Relaxed structures from a DFT study of interstitial H in amorphous In-Zn oxide (In:Zn = 1:1)

They can include metastable forms and reference structures, such as a clean host or a free molecule. Learned potentials proposed many of the starting structures, and made any amorphous part.

A periodic cell (HIn36O90Zn36, charge +1), relaxed in r2SCAN:
163
Lattice="12.7836 0 0 0 12.7836 0 0 0 12.7836" pbc="T T T"
O 2.054 3.732 0.119
O 8.152 5.28 0.203
O 5.344 6.964 0.228
In 10.317 5.597 0.346
H 2.973 3.716 0.411
Zn 8.673 0.772 0.478
Zn 0.86 2.166 0.511
In 7.528 7.29 0.486
O 10.739 1.022 0.581
Zn 5.959 2.466 0.626
O 9.679 7.709 0.562
In 4.113 12.556 0.586
Zn 1.523 10.316 0.728
Zn 5.545 9.721 0.798
O 12.153 6.376 0.899
O 2.472 6.594 1.007
O 7.893 2.609 1.059
O 10.793 10.421 1.15
In 11.621 8.399 1.236
Zn 10.695 2.841 1.317
In 0.985 5.183 1.524
In 8.703 10.447 1.485
O 12.562 3.415 1.625
O 7.18 9.06 1.621
In 11.907 12.337 1.554
O 5.344 4.044 1.678
O 2.712 11.434 1.847
O 4.163 8.811 1.869
O 0.757 0.887 2.017
O 5.509 11.581 1.967
O 8.496 12.475 2
O 3.865 1.33 2.138
In 7.74 4.441 2.167
O 9.986 4.435 2.226
Zn 5.028 6.939 2.214
O 0.646 9.241 2.154
O 6.994 6.513 2.584
In 2.304 7.919 2.682
In 3.986 3.268 3.14
O 2.036 3.893 3.076
In 2.374 0.241 3.242
In 4.22 10.421 3.23
In 5.792 0.435 3.314
O 0.873 6.443 3.358
In 0.25 2.483 3.502
Zn 7.167 8.267 3.545
O 11.104 8.383 3.545
O 11.549 11.747 3.517
Zn 12.316 9.978 3.706
O 8.712 10.201 3.729
O 10.97 1.848 3.843
O 3.889 6.755 3.815
In 9.453 12.304 3.782
O 5.49 2.308 4.148
O 8.176 4.013 4.166
In 10.247 3.807 4.335
O 2.848 9.243 4.383
O 5.715 9.382 4.405
O 4.085 12.264 4.355
In 11.877 6.702 4.456
O 7.339 12.63 4.568
O 1.392 1.236 4.78
O 12.483 4.15 4.829
Zn 9.711 8.921 4.838
In 1.584 5.186 4.902
Zn 7.083 10.678 4.856
Zn 8.077 5.852 5.119
Zn 6.757 3.233 5.23
O 10.169 5.828 5.192
Zn 4.45 5.667 5.296
O 8.061 7.845 5.339
Zn 4.366 8.258 5.304
O 3.248 4.189 5.529
O 6.224 5.141 5.474
Zn 1.899 10.249 5.649
Zn 11.035 1.155 5.716
O 12.766 9.931 5.654
O 9.816 12.404 5.793
O 0.401 6.643 6.099
Zn 4.151 12.653 6.26
O 10.421 2.905 6.388
Zn 11.27 11.102 6.357
O 2.387 11.787 6.633
In 7.892 0.074 6.705
O 10.204 9.461 6.748
O 7.301 2.196 6.758
Zn 12.13 3.762 6.831
O 7.441 10.739 6.752
In 1.34 0.841 6.902
O 4.738 7.1 6.869
Zn 0.433 8.425 6.903
O 12.118 0.08 7.013
O 8.309 4.952 7.132
Zn 9.987 5.983 7.181
O 5.795 12.737 7.211
O 3.493 1.488 7.346
In 8.09 8.874 7.318
O 2.31 8.962 7.403
O 0.911 2.874 7.499
In 6.3 5.552 7.522
In 2.95 3.598 7.584
Zn 5.607 1.875 7.72
In 8.897 3.006 7.867
O 2.343 5.609 7.941
O 5.071 3.897 8.009
O 11.453 5.107 8.128
O 9.201 0.882 8.265
O 9.17 7.343 8.323
Zn 2.39 10.745 8.277
Zn 6.032 11.133 8.372
In 3.298 7.413 8.451
Zn 11.184 0.646 8.608
Zn 10.63 8.707 8.608
O 12.457 8.077 8.717
In 0.475 6.039 8.768
O 6.729 9.276 8.918
O 1.444 0.572 9.127
O 4.113 11.397 9.07
In 3.525 0.755 9.524
O 6.526 5.947 9.524
O 11.439 2.301 9.59
Zn 0.702 2.471 9.62
O 5.408 1.655 9.705
O 8.87 3.982 9.742
O 2.912 2.994 9.768
Zn 8.494 6.045 9.756
O 7.264 11.944 9.805
O 1.357 10.588 9.897
Zn 9.003 0.053 10.042
In 4.96 3.78 10.095
Zn 6.126 7.76 10.071
O 9.811 9.615 10.131
In 11.017 4.306 10.164
O 0.377 4.485 10.242
O 1.805 7.067 10.228
O 4.244 8.231 10.176
O 10.981 12.475 10.452
In 0.692 8.765 10.609
In 7.601 10.108 10.796
Zn 6.504 0.576 10.93
O 10.164 6.133 10.914
In 3.756 10.328 10.85
Zn 2.128 4.412 11.008
In 0.953 12.392 10.963
O 3.866 5.242 11.289
O 7.688 8.017 11.297
Zn 9.924 8.013 11.312
O 8.373 1.311 11.411
Zn 11.231 1.508 11.474
O 3.08 12.384 11.514
O 0.457 1.567 11.556
O 6.185 3.665 11.734
In 10.826 10.757 11.716
In 8.296 3.418 11.758
O 5.588 10.383 11.832
O 11.848 8.839 11.853
In 3.333 7.247 11.967
O 2.39 9.229 12.11
O 10.454 3.588 12.159
O 8.754 11.094 12.246
O 5.656 0.823 12.608
O 0.111 11.459 12.634
Zn 5.279 5.077 12.736

A periodic cell (HIn36O90Zn36, charge +1), relaxed in HSE06:
163
Lattice="12.7836 0 0 0 12.7836 0 0 0 12.7836" pbc="T T T"
O 2.059 3.746 0.129
O 8.152 5.29 0.198
O 5.343 6.975 0.217
In 10.317 5.607 0.328
H 2.979 3.755 0.403
Zn 8.693 0.811 0.507
Zn 0.876 2.167 0.527
In 7.532 7.296 0.476
O 10.754 1.04 0.586
Zn 5.983 2.489 0.598
O 9.687 7.701 0.554
In 4.096 12.566 0.607
Zn 1.524 10.313 0.727
Zn 5.555 9.723 0.811
O 12.147 6.374 0.894
O 2.463 6.607 0.997
O 7.899 2.639 1.058
O 10.804 10.405 1.139
In 11.63 8.394 1.217
Zn 10.729 2.869 1.309
In 0.984 5.196 1.517
In 8.727 10.434 1.462
O 12.591 3.427 1.638
O 5.312 4.048 1.633
O 7.203 9.064 1.605
In 11.891 12.34 1.551
O 4.159 8.818 1.874
O 2.7 11.439 1.861
O 0.739 0.882 2.031
O 5.481 11.598 1.984
O 8.556 12.447 1.987
O 3.822 1.312 2.149
O 0.652 9.22 2.144
In 7.782 4.465 2.158
O 10 4.455 2.222
Zn 5.032 6.94 2.204
O 7 6.519 2.565
In 2.312 7.912 2.682
In 3.987 3.251 3.065
O 2.058 3.893 3.085
In 4.205 10.418 3.231
In 2.347 0.231 3.251
O 0.877 6.433 3.339
In 5.745 0.419 3.354
In 0.26 2.489 3.51
Zn 7.19 8.279 3.534
O 11.108 8.374 3.547
O 11.525 11.733 3.497
Zn 12.318 9.969 3.696
O 8.698 10.171 3.726
O 10.993 1.893 3.842
O 3.898 6.753 3.812
In 9.432 12.243 3.787
O 5.488 2.323 4.094
O 8.187 4.032 4.154
In 10.255 3.822 4.333
In 11.889 6.705 4.439
O 2.847 9.243 4.38
O 5.712 9.381 4.387
O 4.056 12.254 4.368
O 7.318 12.615 4.556
O 1.373 1.218 4.784
O 12.499 4.146 4.834
Zn 9.717 8.907 4.844
In 1.576 5.184 4.883
Zn 7.074 10.664 4.871
Zn 8.079 5.849 5.147
Zn 6.758 3.231 5.197
O 10.193 5.827 5.184
Zn 4.443 5.654 5.3
O 8.063 7.846 5.35
Zn 4.375 8.245 5.283
O 6.219 5.129 5.49
O 3.207 4.228 5.588
O 12.772 9.93 5.648
Zn 11.02 1.169 5.697
Zn 1.906 10.234 5.672
O 9.802 12.424 5.775
O 0.416 6.654 6.053
Zn 4.126 12.644 6.282
O 10.419 2.919 6.391
Zn 11.283 11.117 6.352
In 7.881 0.08 6.689
O 7.282 2.198 6.745
O 10.21 9.482 6.747
O 2.366 11.787 6.657
Zn 12.138 3.768 6.836
O 7.459 10.746 6.756
In 1.327 0.839 6.909
O 4.719 7.09 6.866
Zn 0.439 8.406 6.901
O 12.103 0.099 7.012
O 8.309 4.96 7.14
Zn 10.009 5.972 7.176
O 5.791 12.73 7.206
In 8.113 8.886 7.322
O 3.483 1.493 7.356
O 2.303 8.961 7.424
O 0.91 2.858 7.512
In 6.283 5.531 7.525
In 2.928 3.608 7.607
Zn 5.593 1.87 7.723
In 8.882 3.007 7.842
O 5.052 3.897 8.041
O 2.323 5.614 8.012
O 11.476 5.109 8.141
O 9.176 0.892 8.256
O 9.197 7.354 8.295
Zn 2.363 10.743 8.305
In 3.293 7.411 8.445
Zn 6.045 11.141 8.385
Zn 11.16 0.65 8.613
Zn 10.65 8.712 8.601
O 12.474 8.062 8.722
In 0.469 6.043 8.836
O 6.758 9.288 8.914
O 1.453 0.556 9.142
O 4.099 11.382 9.086
In 3.516 0.732 9.507
O 6.56 5.986 9.485
O 11.451 2.291 9.613
Zn 0.706 2.457 9.634
O 5.377 1.632 9.711
O 8.887 3.959 9.724
Zn 8.515 6.033 9.708
O 2.894 2.985 9.777
O 7.253 11.942 9.832
O 1.285 10.6 9.893
Zn 8.979 0.076 10.048
In 4.923 3.735 10.11
Zn 6.136 7.774 10.059
O 9.83 9.604 10.129
In 11.014 4.289 10.163
O 4.24 8.221 10.16
O 0.362 4.483 10.273
O 1.793 7.077 10.277
O 10.943 12.469 10.454
In 0.698 8.776 10.616
In 7.615 10.107 10.796
O 10.164 6.122 10.897
In 3.795 10.318 10.863
Zn 6.487 0.575 10.957
Zn 2.123 4.414 11.016
In 0.986 12.382 10.988
O 3.87 5.237 11.278
O 7.687 8.033 11.305
Zn 9.915 8.004 11.306
O 8.35 1.321 11.431
Zn 11.256 1.471 11.475
O 3.093 12.355 11.53
O 0.478 1.543 11.575
In 8.307 3.427 11.746
O 6.206 3.677 11.695
In 10.832 10.747 11.702
O 5.61 10.36 11.835
O 11.861 8.847 11.851
In 3.328 7.247 11.959
O 2.412 9.246 12.094
O 10.444 3.611 12.161
O 8.776 11.063 12.236
O 5.616 0.841 12.621
O 0.105 11.468 12.643
Zn 5.302 5.093 12.701

A periodic cell (HIn36O90Zn36, charge +1), relaxed in r2SCAN:
163
Lattice="12.7836 0 0 0 12.7836 0 0 0 12.7836" pbc="T T T"
O 8.284 5.282 0.147
O 5.367 7.027 0.127
Zn 8.681 0.768 0.423
Zn 6.137 2.472 0.384
In 7.615 7.279 0.446
O 2.387 3.625 0.514
In 10.444 5.601 0.465
In 4.232 12.391 0.472
Zn 1.006 2.209 0.561
O 9.735 7.692 0.559
O 10.725 0.982 0.654
Zn 5.526 9.604 0.732
Zn 1.536 10.279 0.75
O 7.991 2.631 0.971
O 2.349 6.627 0.977
O 10.717 10.496 1.145
In 11.574 8.505 1.293
Zn 10.73 2.8 1.361
O 5.567 4.132 1.407
In 8.608 10.535 1.474
O 12.062 6.38 1.635
O 7.194 9.046 1.561
In 11.928 12.319 1.586
O 12.621 3.426 1.662
In 1.128 5.107 1.734
O 4.141 8.791 1.821
O 2.74 11.371 1.826
O 3.81 1.116 1.917
O 5.57 11.524 1.941
O 0.738 0.884 2.027
O 8.398 12.55 2.009
In 7.771 4.43 2.129
Zn 5.119 6.965 2.106
In 3.931 3.145 2.162
O 10.005 4.391 2.23
O 0.649 9.242 2.195
O 7.07 6.518 2.489
In 2.321 7.885 2.726
In 2.373 0.208 3.197
In 5.802 0.445 3.213
O 2.195 3.585 3.216
In 4.239 10.398 3.2
Zn 7.211 8.25 3.506
O 11.086 8.427 3.513
O 11.506 11.737 3.538
In 0.201 2.444 3.568
O 5.408 2.417 3.685
O 1.143 6.352 3.655
O 4.038 6.771 3.681
O 8.691 10.208 3.714
Zn 12.322 9.975 3.764
In 9.424 12.324 3.765
O 10.918 1.829 3.877
In 11.772 6.481 3.86
O 8.145 3.984 4.15
H 2.447 3.771 4.181
O 5.742 9.344 4.348
O 4.101 12.274 4.3
In 10.223 3.795 4.391
O 2.901 9.198 4.39
O 12.405 4.259 4.616
O 7.289 12.638 4.552
O 1.33 1.128 4.766
Zn 4.258 5.321 4.841
Zn 9.721 8.892 4.808
Zn 7.059 10.677 4.829
Zn 6.585 3.178 4.989
O 10.094 5.852 5.024
Zn 8.063 5.795 5.195
Zn 4.447 8.118 5.201
O 6.052 5.098 5.304
O 8.048 7.831 5.326
O 2.841 4.307 5.546
Zn 10.983 1.169 5.742
In 1.111 5.455 5.658
O 12.762 10.046 5.678
Zn 1.919 10.165 5.656
O 9.761 12.431 5.79
O 12.415 6.889 6.049
Zn 4.13 12.613 6.209
Zn 11.237 11.158 6.324
O 10.356 2.937 6.429
O 7.179 2.227 6.602
O 2.384 11.762 6.608
In 7.832 0.091 6.67
O 10.214 9.5 6.748
O 7.418 10.732 6.732
In 1.315 0.799 6.88
Zn 10.588 6.298 6.886
O 4.61 7.168 6.886
Zn 0.185 8.518 6.943
O 12.066 0.119 7.041
O 8.1 5.032 7.149
O 5.755 12.727 7.191
O 3.457 1.49 7.304
In 6.005 5.606 7.318
In 8.122 8.859 7.265
O 0.895 2.847 7.398
O 2.114 8.968 7.403
Zn 11.889 3.41 7.487
Zn 5.518 1.891 7.6
In 2.836 3.599 7.585
O 1.982 5.726 7.731
In 8.723 3.066 7.773
O 4.898 3.919 7.901
O 9.357 7.304 8.148
O 9.121 0.97 8.241
O 11.497 5.165 8.255
Zn 2.329 10.759 8.259
Zn 6.039 11.083 8.315
In 3.184 7.479 8.413
Zn 11.127 0.665 8.639
Zn 10.616 8.782 8.639
O 12.422 8.117 8.839
O 6.797 9.232 8.893
Zn 8.395 5.855 9.02
O 4.114 11.348 9.003
O 1.458 0.579 9.139
In 0.415 6.072 9.127
O 6.421 5.918 9.342
O 11.577 2.421 9.355
In 3.558 0.718 9.466
O 5.414 1.692 9.6
Zn 0.813 2.465 9.734
O 8.967 4.07 9.676
O 2.9 2.98 9.793
O 7.259 11.919 9.752
O 1.343 10.628 9.899
Zn 8.966 0.075 10.006
In 4.952 3.817 9.991
Zn 6.163 7.704 10.025
O 4.264 8.225 10.126
O 1.843 7.156 10.23
O 9.825 9.596 10.197
In 11.08 4.313 10.268
O 0.512 4.418 10.458
O 10.937 12.57 10.478
In 0.676 8.843 10.665
Zn 6.514 0.609 10.817
In 7.604 10.104 10.786
In 3.761 10.289 10.784
In 1.002 12.414 11.004
O 3.87 5.255 11.223
O 10.777 6.151 11.203
O 8.374 1.354 11.349
Zn 9.952 7.899 11.28
O 7.715 8.025 11.271
Zn 2.245 4.156 11.402
O 3.123 12.367 11.444
O 6.288 3.711 11.538
Zn 11.246 1.513 11.567
O 0.456 1.585 11.612
In 8.386 3.473 11.691
In 10.802 10.784 11.742
O 5.549 10.451 11.842
In 3.32 7.237 11.95
O 11.87 8.872 11.944
O 10.524 3.429 12.132
O 2.399 9.233 12.092
O 8.717 11.171 12.224
O 5.697 0.81 12.512
Zn 5.397 5.152 12.519
O 0.113 11.454 12.635

A periodic cell (HIn36O90Zn36, charge +1), relaxed in HSE06:
163
Lattice="12.7836 0 0 0 12.7836 0 0 0 12.7836" pbc="T T T"
O 8.275 5.284 0.147
O 5.36 7.02 0.111
Zn 6.149 2.477 0.37
In 7.608 7.284 0.433
Zn 8.708 0.799 0.463
O 2.382 3.639 0.525
In 10.427 5.616 0.474
In 4.139 12.454 0.511
Zn 1.011 2.211 0.578
O 9.736 7.696 0.569
O 10.739 0.997 0.666
Zn 1.533 10.275 0.727
Zn 5.556 9.682 0.765
O 7.984 2.644 0.976
O 2.342 6.649 0.959
O 10.755 10.473 1.137
In 11.596 8.489 1.281
Zn 10.762 2.823 1.359
O 5.554 4.124 1.403
In 8.669 10.494 1.44
O 7.218 9.059 1.543
O 12.059 6.376 1.633
In 11.917 12.327 1.589
O 12.642 3.449 1.674
In 1.136 5.127 1.726
O 4.137 8.824 1.804
O 2.697 11.39 1.847
O 5.501 11.565 1.935
O 0.713 0.893 2.049
O 3.74 1.141 1.957
O 8.456 12.489 1.992
In 7.775 4.444 2.119
Zn 5.12 6.998 2.087
In 3.931 3.154 2.17
O 10.002 4.404 2.218
O 0.662 9.226 2.177
O 7.069 6.535 2.467
In 2.329 7.888 2.719
In 2.332 0.212 3.223
O 2.217 3.608 3.228
In 4.206 10.405 3.198
In 5.75 0.431 3.259
Zn 7.236 8.27 3.493
O 11.102 8.413 3.51
O 11.486 11.723 3.524
In 0.214 2.477 3.575
O 1.153 6.359 3.639
O 5.421 2.406 3.672
O 4.041 6.786 3.667
O 8.683 10.161 3.711
Zn 12.329 9.966 3.751
In 9.4 12.243 3.769
O 10.952 1.886 3.875
In 11.79 6.479 3.855
O 8.152 4.005 4.134
H 2.465 3.794 4.186
O 5.731 9.354 4.32
O 4.064 12.267 4.314
In 10.227 3.813 4.389
O 2.893 9.208 4.388
O 7.27 12.612 4.536
O 12.418 4.288 4.612
O 1.312 1.143 4.777
Zn 9.737 8.864 4.814
Zn 7.053 10.655 4.843
Zn 4.263 5.358 4.854
Zn 6.601 3.182 4.979
O 10.112 5.855 5.019
Zn 8.072 5.794 5.218
Zn 4.451 8.129 5.188
O 6.045 5.083 5.327
O 8.048 7.832 5.334
O 2.846 4.329 5.556
In 1.124 5.462 5.646
Zn 10.972 1.178 5.713
O 12.77 10.044 5.668
Zn 1.928 10.163 5.686
O 9.75 12.445 5.767
O 12.44 6.886 6.035
Zn 4.106 12.602 6.234
Zn 11.249 11.169 6.323
O 10.359 2.943 6.43
O 7.171 2.212 6.604
O 2.361 11.769 6.642
In 7.827 0.089 6.654
O 10.224 9.508 6.748
O 7.445 10.733 6.732
In 1.301 0.804 6.887
Zn 10.624 6.29 6.884
O 4.593 7.145 6.866
Zn 0.196 8.515 6.94
O 12.053 0.136 7.036
O 8.09 5.004 7.145
O 5.755 12.705 7.186
O 3.458 1.491 7.308
In 5.994 5.585 7.33
In 8.146 8.863 7.261
O 0.905 2.844 7.398
O 2.118 8.975 7.425
Zn 11.891 3.401 7.506
Zn 5.518 1.87 7.617
In 2.837 3.595 7.579
O 1.987 5.727 7.731
In 8.725 3.054 7.76
O 4.885 3.918 7.942
O 9.371 7.3 8.12
O 9.105 0.965 8.238
O 11.516 5.161 8.267
Zn 2.278 10.766 8.308
Zn 6.061 11.088 8.33
In 3.188 7.478 8.4
Zn 11.113 0.665 8.645
Zn 10.634 8.765 8.633
O 12.432 8.08 8.829
O 6.834 9.242 8.884
Zn 8.408 5.841 8.994
O 4.085 11.333 9.023
O 1.468 0.576 9.147
In 0.436 6.059 9.124
O 6.454 5.96 9.305
O 11.587 2.424 9.358
In 3.541 0.697 9.457
O 5.381 1.656 9.612
Zn 0.815 2.46 9.748
O 8.979 4.051 9.665
O 2.884 2.974 9.798
O 1.143 10.659 9.848
O 7.254 11.912 9.781
Zn 8.945 0.1 10.025
In 4.912 3.762 10.017
Zn 6.181 7.719 10.015
O 4.27 8.216 10.104
O 1.85 7.162 10.223
O 9.863 9.576 10.196
In 11.082 4.312 10.274
O 0.505 4.429 10.465
O 10.914 12.578 10.485
In 0.683 8.841 10.639
In 7.646 10.09 10.779
In 3.847 10.274 10.803
Zn 6.481 0.579 10.858
In 0.999 12.402 11.006
O 3.868 5.248 11.217
O 10.756 6.127 11.225
Zn 9.957 7.891 11.293
O 7.737 8.018 11.269
O 8.323 1.35 11.383
Zn 2.236 4.168 11.411
O 6.293 3.716 11.515
O 3.109 12.31 11.456
Zn 11.261 1.505 11.575
O 0.472 1.57 11.623
In 8.386 3.473 11.682
In 10.837 10.771 11.727
O 5.629 10.391 11.812
In 3.326 7.241 11.932
O 11.906 8.867 11.946
O 2.418 9.259 12.038
O 10.513 3.409 12.116
O 8.767 11.127 12.207
O 5.582 0.85 12.504
Zn 5.392 5.146 12.514
O 0.105 11.473 12.644

A periodic cell (HIn36O90Zn36, charge +1), relaxed in r2SCAN:
163
Lattice="12.7836 0 0 0 12.7836 0 0 0 12.7836" pbc="T T T"
O 8.202 5.289 0.192
O 5.352 7.063 0.197
Zn 8.707 0.783 0.409
Zn 6.119 2.481 0.394
In 10.376 5.597 0.432
O 2.358 3.643 0.527
In 7.623 7.285 0.498
O 9.736 7.672 0.539
In 4.38 12.286 0.48
O 10.773 1.025 0.576
Zn 1.033 2.181 0.622
Zn 5.44 9.288 0.618
Zn 1.553 10.278 0.787
O 7.985 2.627 0.961
O 2.326 6.63 0.983
O 10.68 10.48 1.134
Zn 10.775 2.824 1.336
In 11.565 8.507 1.308
O 5.549 4.146 1.428
In 8.53 10.575 1.474
O 12.011 6.372 1.592
O 7.157 9.046 1.572
In 11.904 12.327 1.573
In 1.087 5.11 1.695
O 12.634 3.405 1.763
O 2.814 11.333 1.829
O 3.857 1.099 1.91
O 4.148 8.724 1.914
O 8.508 12.583 2.008
O 0.749 0.847 2.063
In 7.752 4.401 2.138
O 5.673 11.562 2.059
In 3.916 3.137 2.175
O 9.989 4.373 2.242
Zn 5.131 6.894 2.22
O 0.645 9.231 2.22
O 7.078 6.517 2.574
In 2.324 7.875 2.746
In 2.41 0.18 3.187
In 4.307 10.384 3.209
In 5.773 0.489 3.278
O 2.202 3.554 3.26
Zn 7.235 8.307 3.53
O 11.064 8.468 3.521
O 11.506 11.739 3.521
In 0.246 2.411 3.638
O 1.103 6.297 3.573
O 5.381 2.462 3.745
O 8.652 10.209 3.72
O 4.006 6.715 3.775
Zn 12.336 9.998 3.78
In 9.436 12.313 3.793
O 10.952 1.826 3.889
In 11.779 6.57 3.95
O 8.125 3.959 4.144
H 2.491 3.72 4.214
O 4.101 12.263 4.337
In 10.205 3.769 4.351
O 2.921 9.189 4.41
O 5.756 9.339 4.413
O 7.313 12.684 4.578
O 1.381 1.091 4.803
Zn 9.719 8.94 4.847
O 12.513 4.122 4.934
Zn 7.041 10.726 4.852
Zn 6.594 3.174 5.046
Zn 4.354 5.302 4.966
O 10.134 5.807 5.023
Zn 8.042 5.813 5.089
O 8.082 7.829 5.346
Zn 4.457 8.111 5.261
O 6.134 5.106 5.423
O 2.904 4.272 5.583
In 1.28 5.554 5.592
O 12.776 10.074 5.692
Zn 1.942 10.177 5.663
Zn 10.984 1.165 5.765
O 9.776 12.419 5.81
O 12.585 6.929 5.968
Zn 4.13 12.634 6.238
O 10.365 2.926 6.409
Zn 11.25 11.161 6.372
O 2.397 11.764 6.637
In 7.848 0.113 6.698
O 7.192 2.26 6.665
O 10.202 9.514 6.765
O 7.414 10.751 6.751
In 1.328 0.802 6.921
Zn 12.081 3.697 6.909
O 4.699 7.149 6.949
Zn 0.197 8.528 6.937
Zn 10.118 6.05 7.017
O 12.082 0.125 7.058
O 8.293 5.069 7.099
O 5.764 12.758 7.204
O 3.469 1.513 7.346
In 8.09 8.874 7.289
In 6.199 5.623 7.44
O 2.142 8.963 7.416
Zn 5.526 1.915 7.644
O 0.869 2.828 7.575
In 2.851 3.609 7.626
O 2.033 5.729 7.724
In 8.778 3.088 7.791
O 4.936 3.986 7.968
O 9.152 0.972 8.242
O 11.485 5.115 8.164
O 9.254 7.352 8.254
Zn 2.352 10.751 8.271
Zn 6.029 11.116 8.331
In 3.218 7.474 8.425
Zn 11.154 0.714 8.635
Zn 10.601 8.76 8.63
O 12.414 8.123 8.831
O 6.765 9.277 8.924
In 0.4 6.077 9.022
O 4.126 11.355 9.031
O 1.467 0.546 9.165
O 6.581 5.969 9.444
In 3.556 0.705 9.515
O 5.401 1.691 9.636
Zn 8.57 6.002 9.566
O 11.523 2.292 9.674
Zn 0.772 2.465 9.697
O 8.949 4.001 9.69
O 2.879 2.999 9.822
O 7.275 11.947 9.758
O 1.424 10.604 9.95
Zn 9.018 0.072 10.005
In 4.927 3.79 10.044
Zn 6.141 7.746 10.04
In 11.071 4.284 10.2
O 1.825 7.137 10.204
O 4.248 8.23 10.173
O 9.806 9.623 10.192
O 0.456 4.492 10.445
O 10.968 12.475 10.459
In 0.675 8.828 10.664
Zn 6.56 0.641 10.823
In 7.623 10.137 10.777
In 3.698 10.299 10.809
O 10.233 6.126 10.926
In 1.036 12.412 11.05
O 8.427 1.365 11.34
O 3.863 5.25 11.263
Zn 9.947 7.985 11.302
O 7.637 8.094 11.339
Zn 2.201 4.148 11.4
Zn 11.327 1.471 11.513
O 3.149 12.382 11.484
O 6.29 3.723 11.564
O 0.55 1.587 11.657
In 8.4 3.47 11.709
In 10.796 10.78 11.753
In 3.266 7.207 11.947
O 11.848 8.817 11.928
O 5.417 10.514 11.985
O 2.371 9.195 12.131
O 10.539 3.646 12.209
O 8.694 11.2 12.232
O 5.77 0.797 12.53
Zn 5.416 5.185 12.537
O 0.12 11.425 12.658

A periodic cell (HIn36O90Zn36, charge +1), relaxed in HSE06:
163
Lattice="12.7836 0 0 0 12.7836 0 0 0 12.7836" pbc="T T T"
O 8.197 5.304 0.185
O 5.345 7.079 0.182
Zn 6.128 2.501 0.39
In 10.364 5.596 0.436
Zn 8.726 0.843 0.457
O 2.35 3.653 0.538
In 7.628 7.299 0.463
O 9.75 7.668 0.52
In 4.35 12.286 0.501
O 10.784 1.049 0.586
Zn 1.038 2.177 0.636
Zn 5.439 9.282 0.629
Zn 1.54 10.273 0.788
O 7.983 2.661 0.967
O 2.331 6.633 0.977
O 10.71 10.454 1.128
Zn 10.806 2.852 1.344
In 11.581 8.486 1.306
O 5.527 4.15 1.431
In 8.576 10.542 1.414
O 7.175 9.056 1.534
O 12.011 6.366 1.566
In 11.881 12.343 1.585
In 1.087 5.126 1.679
O 12.656 3.424 1.781
O 3.809 1.102 1.93
O 4.137 8.72 1.934
O 2.78 11.337 1.854
O 8.573 12.523 1.976
O 0.725 0.85 2.079
In 7.755 4.432 2.13
O 5.631 11.592 2.111
In 3.913 3.126 2.177
O 9.985 4.392 2.24
Zn 5.128 6.902 2.214
O 0.648 9.208 2.216
O 7.076 6.537 2.542
In 2.329 7.866 2.748
In 2.382 0.181 3.195
In 4.282 10.384 3.212
In 5.714 0.483 3.326
O 2.228 3.544 3.281
Zn 7.243 8.329 3.505
O 11.076 8.444 3.513
O 11.474 11.722 3.51
In 0.263 2.437 3.648
O 1.105 6.285 3.556
O 5.385 2.456 3.743
O 8.632 10.166 3.703
O 4.007 6.71 3.781
Zn 12.337 9.988 3.766
In 9.394 12.23 3.792
O 10.983 1.883 3.878
In 11.802 6.568 3.963
O 8.125 3.984 4.13
H 2.519 3.702 4.227
In 10.199 3.781 4.346
O 2.912 9.189 4.412
O 5.746 9.336 4.398
O 4.057 12.258 4.361
O 7.299 12.672 4.566
O 1.363 1.09 4.807
Zn 9.724 8.915 4.83
Zn 7.019 10.717 4.851
Zn 6.609 3.172 5.042
O 12.539 4.13 4.952
Zn 4.365 5.313 4.981
O 10.161 5.8 5.022
Zn 8.042 5.806 5.117
O 8.082 7.82 5.335
Zn 4.454 8.111 5.256
O 6.135 5.09 5.46
O 2.919 4.274 5.601
In 1.3 5.536 5.578
Zn 10.97 1.17 5.725
O 0.002 10.071 5.678
Zn 1.95 10.191 5.672
O 9.764 12.43 5.783
O 12.637 6.929 5.943
Zn 11.261 11.174 6.348
Zn 4.11 12.638 6.264
O 10.358 2.929 6.403
In 7.843 0.109 6.681
O 7.185 2.249 6.675
O 10.205 9.524 6.737
O 7.431 10.753 6.739
O 2.375 11.775 6.662
In 1.314 0.808 6.925
Zn 12.08 3.691 6.908
Zn 0.241 8.518 6.92
O 12.067 0.143 7.042
Zn 10.118 6.02 7.021
O 4.691 7.135 6.953
O 8.292 5.054 7.109
In 8.104 8.871 7.246
O 5.769 12.742 7.203
O 3.467 1.513 7.366
O 2.163 8.97 7.427
In 6.186 5.603 7.463
O 0.88 2.828 7.574
In 2.858 3.603 7.632
Zn 5.531 1.89 7.681
O 2.039 5.725 7.723
In 8.777 3.077 7.784
O 4.932 3.979 8.02
O 9.138 0.964 8.237
O 11.499 5.112 8.168
O 9.264 7.36 8.217
Zn 2.35 10.754 8.289
In 3.221 7.473 8.423
Zn 6.035 11.124 8.357
Zn 11.144 0.713 8.632
Zn 10.636 8.733 8.565
O 12.443 8.099 8.817
O 6.814 9.282 8.891
In 0.418 6.059 9.013
O 4.117 11.353 9.058
O 1.45 0.544 9.165
O 6.607 6.027 9.418
In 3.528 0.695 9.53
Zn 8.578 6.009 9.546
O 5.375 1.654 9.666
O 11.515 2.297 9.674
Zn 0.762 2.465 9.695
O 8.951 3.986 9.682
O 2.862 2.997 9.831
O 7.283 11.925 9.794
Zn 9.002 0.12 10.025
Zn 6.13 7.784 10.031
O 1.403 10.609 9.964
In 4.891 3.737 10.079
In 11.066 4.282 10.196
O 1.836 7.131 10.192
O 4.234 8.255 10.166
O 9.906 9.591 10.165
O 0.441 4.503 10.447
O 10.956 12.48 10.46
In 0.69 8.813 10.642
In 7.821 10.091 10.648
In 3.653 10.319 10.832
Zn 6.529 0.592 10.877
O 10.225 6.114 10.903
In 1.026 12.427 11.056
O 3.856 5.248 11.264
Zn 10.057 7.969 11.305
O 7.617 8.128 11.33
O 8.393 1.374 11.375
Zn 2.187 4.156 11.408
Zn 11.333 1.467 11.512
O 3.106 12.423 11.481
O 6.29 3.741 11.554
O 0.544 1.594 11.665
In 8.394 3.482 11.7
In 10.853 10.783 11.753
In 3.264 7.212 11.939
O 11.889 8.818 11.93
O 2.338 9.179 12.121
O 5.225 10.597 12.119
O 10.524 3.667 12.209
O 8.757 11.131 12.184
Zn 5.399 5.19 12.541
O 5.713 0.824 12.559
O 0.102 11.452 12.662
